Relaxed structures from a DFT study of these cases:
- bulk polar (Pca21) Hf0.5Zr0.5O2; ordered alloy, stress-free
- bulk hcp Ru; stress-free
- a shorted capacitor of polar (Pca21) Hf0.5Zr0.5O2 (111) between Ru(0001) electrodes; 6 cation planes thick, ordered alloy, hcp Ru strained to fit the film, abrupt single-domain model

They can include metastable forms, forms that only their symmetry keeps from distorting, and reference structures, such as a clean host or a free molecule. Many lattices were held, and may come from another functional. Learned potentials proposed many of the starting structures, and made any amorphous part.

A periodic stack of film and electrode (10 Hf, 48 O, 42 Ru, 4 Si and 10 Zr atoms), relaxed in r2SCAN+rVV10 with its third lattice vector free:
114
Lattice="-3.4862 6.227 0 -7.2698 0 0 0.4871 -2.6427 30.925" pbc="T T T"
Hf -8.949 3.237 0.154
O -3.513 2.011 0.475
O -9.036 5.397 0.913
O -6.935 2.955 0.95
O -0.646 0.414 1.695
O -4.587 3.784 1.905
O -3.322 0.013 2.058
O -9.13 3.217 2.251
Hf -3.556 2.06 2.746
O -5.473 1.188 2.753
Zr -7.284 2.11 2.881
Zr -8.672 5.294 2.989
Hf -5.164 5.361 3.075
O -6.934 4.126 3.487
O -1.763 1.225 3.796
O -3.222 5.123 3.866
O -4.111 2.563 4.619
O -4.581 -0.36 4.94
O -6.832 2.136 5.052
O -5.347 5.342 5.203
O -8.963 3.313 5.676
Hf -7.009 4.158 5.715
Zr -3.508 4.233 5.845
Zr -1.398 1.18 5.911
Hf -5.17 1.271 6.022
O -6.939 0.018 6.426
O -3.22 1.039 6.806
O -5.23 3.347 6.763
O -7.579 4.657 7.583
O -8.108 1.728 7.897
O -3.042 4.267 8.013
O -5.35 1.229 8.136
O -5.18 5.425 8.622
Hf -7.017 0.062 8.703
Zr -3.497 0.128 8.738
Zr -4.904 3.318 8.92
Hf -8.649 3.393 8.944
O -3.161 2.141 9.4
O -5.186 -0.745 9.7
O -6.733 3.069 9.735
O -7.49 0.446 10.61
O -3.041 0.15 10.895
O -4.291 3.9 10.864
O -8.869 3.367 11.048
O -5.191 1.461 11.546
Hf -3.202 2.13 11.546
Zr -7.085 2.268 11.73
Zr -4.827 -0.749 11.786
Hf -1.472 -0.741 12.023
O -6.723 4.269 12.173
O -1.494 1.335 12.557
O -10.102 5.05 12.818
O -4.346 0.279 13.599
O -3.711 2.812 13.72
O -1.712 -1.075 14.009
Si -9.986 4.101 14.127
O -6.292 2.125 14.229
O -8.509 3.478 14.298
Si -4.706 1.612 14.386
Si -7.568 2.54 15.306
O -6.861 -1.183 15.41
O -1.104 1.051 15.437
Si -1.245 -0.634 15.462
O -4.326 1.55 15.966
Ru -7.776 3.553 17.525
Ru -6.385 -0.92 17.557
Ru -3.801 0.053 17.591
Ru -1.163 0.958 17.617
Ru -5.75 1.838 17.582
Ru -3.242 2.687 17.629
Ru -5.27 4.543 17.562
Ru -3.31 -1.456 19.625
Ru -0.678 -0.579 19.592
Ru -5.35 0.308 19.594
Ru -2.725 1.2 19.624
Ru -7.359 2.122 19.607
Ru -4.772 3.003 19.641
Ru -9.385 3.88 19.589
Ru -1.746 -1.741 21.717
Ru -6.406 -0.866 21.714
Ru -3.795 0.031 21.717
Ru -8.432 0.919 21.707
Ru -5.824 1.803 21.718
Ru -3.192 2.706 21.713
Ru -7.857 3.591 21.718
Ru -3.292 -1.47 23.843
Ru -5.343 0.314 23.841
Ru -0.704 -0.578 23.856
Ru -2.723 1.21 23.86
Ru -7.384 2.078 23.858
Ru -4.751 2.982 23.869
Ru -9.422 3.859 23.853
Ru -6.416 -0.862 25.934
Ru -3.79 0.025 25.931
Ru -7.841 3.587 25.933
Ru -1.762 -1.764 25.989
Ru -8.465 0.897 25.981
Ru -5.801 1.793 25.962
Ru -3.208 2.696 26.015
Ru -5.313 0.31 27.928
Ru -7.352 2.062 27.936
Ru -5.825 -2.266 27.976
Ru -3.295 -1.489 27.959
Ru -0.686 -0.635 27.999
Ru -2.773 1.197 28.046
Ru -4.829 2.949 28.082
O -7.326 1.817 29.899
O -0.586 -1.01 30.041
O -5.154 -1.569 30.087
O -2.798 1.552 30.148
O -4.974 2.708 30.435
Zr -4.704 0.548 30.82
Hf -3.044 3.554 30.777
Zr -6.855 3.571 30.859

A periodic stack of film and electrode (10 Hf, 48 O, 42 Ru, 4 Si and 10 Zr atoms), relaxed in r2SCAN+rVV10 with its third lattice vector free:
114
Lattice="-3.4862 6.227 0 -7.2698 0 0 2.0524 0.77 30.8242" pbc="T T T"
O -4.236 1.932 0.382
Si -5.029 3.418 0.385
O -6.771 3.282 1.084
O -0.676 0.364 1.566
O -4.599 3.764 1.989
O -3.353 0.101 2.277
O -1.84 3.378 2.333
Hf -3.481 2.104 2.729
O -5.553 1.181 2.754
Zr -7.297 2.199 2.89
Zr -8.625 5.356 3.036
Hf -5.192 5.43 3.127
O -6.878 4.147 3.566
O -1.662 1.26 3.787
O -3.24 5.186 3.89
O -4.052 2.517 4.604
O -8.119 5.823 4.982
O -6.813 2.157 5.081
O -5.361 5.397 5.244
O -1.681 3.32 5.701
Hf -6.992 4.159 5.757
Zr -3.47 4.265 5.813
Zr -1.388 1.206 5.941
Hf -5.148 1.283 6.027
O -3.144 6.266 6.46
O -5.185 3.361 6.735
O -3.214 1.039 6.829
O -7.561 4.663 7.629
O -0.793 1.781 7.9
O -3.019 4.271 8.006
O -5.34 1.257 8.154
O -5.166 5.457 8.594
Hf -3.222 6.294 8.682
Zr -6.98 6.366 8.796
Zr -4.874 3.336 8.871
Hf -1.364 3.407 8.988
O -3.144 2.154 9.4
O -8.714 5.489 9.725
O -6.681 3.169 9.797
O -0.33 0.58 10.553
O -4.241 3.947 10.792
O -6.508 6.353 10.95
O -1.54 3.381 11.121
O -5.164 1.334 11.551
Hf -3.224 2.187 11.596
Zr -6.99 2.238 11.728
Zr -8.345 5.43 11.841
Hf -4.832 5.508 11.964
O -6.574 4.257 12.389
O -1.489 1.376 12.671
O -2.886 5.383 12.766
O -3.91 2.847 13.354
O -7.632 6.075 13.756
O -6.571 2.22 13.873
O -5.003 5.537 14.148
O -1.335 3.571 14.381
Hf -6.708 4.306 14.574
Zr -3.209 4.306 14.71
Zr -1.046 1.34 14.771
Hf -4.867 1.41 14.787
O -2.946 1.739 15.445
O -2.715 6.389 15.356
O -5.024 3.423 15.499
Ru -5.909 0.442 17.415
Ru -3.109 1.417 17.473
Ru -0.576 2.353 17.517
Ru -5.228 3.256 17.519
Ru -7.288 4.958 17.489
Ru -4.646 5.861 17.542
Ru -2.557 4.093 17.57
Ru -0.088 0.824 19.544
Ru -4.75 1.692 19.494
Ru -6.2 6.14 19.544
Ru -2.114 2.581 19.572
Ru -6.789 3.5 19.566
Ru -4.146 4.371 19.572
Ru -1.533 5.267 19.57
Ru -3.202 1.411 21.637
Ru -5.224 3.177 21.643
Ru -9.287 6.767 21.638
Ru -0.565 2.301 21.652
Ru -2.603 4.081 21.661
Ru -7.253 4.974 21.657
Ru -4.644 5.868 21.651
Ru -0.075 0.814 23.793
Ru -4.75 1.697 23.793
Ru -2.122 2.582 23.79
Ru -6.777 3.479 23.792
Ru -4.17 4.36 23.783
Ru -1.536 5.265 23.789
Ru -6.205 6.144 23.786
Ru -3.201 1.407 25.899
Ru -0.564 2.301 25.902
Ru -5.238 3.168 25.907
Ru -2.585 4.081 25.865
Ru -7.273 4.958 25.928
Ru -4.651 5.862 25.89
Ru -2.015 6.734 25.921
Ru -4.112 4.349 27.828
Ru -0.089 0.816 27.913
Ru -4.746 1.671 27.942
Ru -2.111 2.525 27.899
Ru -6.781 3.502 27.943
Ru -6.209 6.159 27.911
Ru -1.549 5.227 27.955
O -4.036 4.375 29.844
O -4.784 1.583 29.978
O -6.724 3.722 29.987
Si -1.785 1.492 30.081
O -0.165 1.083 30.209
Si -5.535 4.589 30.554
O -1.957 5.383 30.551
O -5.917 6.208 30.572
Si 1.368 0.792 30.79
